Computed properties of Li6InSn (P-6m2)

Li6InSn was modelled from Mg6InSn (P-6m2; itself a constructed crystal) by replacing Mg by Li.

Method
r2SCAN: meta-GGA DFT (our DFT code), gave the structure
PBEsol: plane-wave DFT (our DFT code), relaxed for itself

Computing times, on virtual CPUs of a shared AMD EPYC server
Method | k-points | One run
r2SCAN (our DFT code) | 7×7×7 | 30 s on 1 CPU
PBEsol (our DFT code) | 7×7×7 | 19 s on 1 CPU
v2-sregTM (VASP) | 7×7×7 | not given
r2SCAN+D3(BJ) (VASP) | 7×7×7 | not given
HSE06 (our DFT code) | 6×6×6 | 69 s on 2 CPUs
HSE12s (our DFT code) | 6×6×6 | 85 s on 2 CPUs
One run is the wall time to compute the 8-atom cell from scratch, at fixed geometry with those k-points, plus any analysis of its bands, orbitals and charges, which differs between methods.

The resistivity is only the part that phonons cause in a perfect, ordered crystal, by the Boltzmann equation with harmonic phonons and no thermal expansion. In tests, half of 74 compounds measured 1.1 to 2 times r2SCAN's value, or 1.2 to 2.1 times PBEsol's, in part from their defects. A quarter measured more, carbides often several times as much, and a few about a third less than was computed. The mean over directions is the inverse of the mean conductivity, and is near a polycrystal's value.

Structure
data_Li6InSn
_symmetry_space_group_name_H-M 'P-6m2'
_symmetry_Int_Tables_number 187
_cell_length_a 5.982
_cell_length_b 5.982
_cell_length_c 4.83
_cell_angle_alpha 90
_cell_angle_beta 90
_cell_angle_gamma 120
loop_
_atom_site_label
_atom_site_fract_x
_atom_site_fract_y
_atom_site_fract_z
Li1 0.1579 0.3158 0
Li2 0.5037 0.0073 0.5
In1 0.6667 0.3333 0
Sn1 0 0 0.5

Properties
Property | Method and value
Formation energy (eV/atom) | r2SCAN gives −0.298, PBEsol gives −0.291
Volume per atom (Å³) | r2SCAN gives 18.71, PBEsol gives 18.13
Resistivity from phonons at 300 K (mean over directions), in μΩ cm | r2SCAN gives 36.5, PBEsol gives 33.6
Bulk modulus (GPa) | PBEsol gives 26

It has no band gap in r2SCAN, and the states at the Fermi level are mainly In p and Sn p. It has none in HSE06 or HSE12s either.

Stability
At 0 K, r2SCAN finds no imaginary vibration in a supercell of 64 atoms.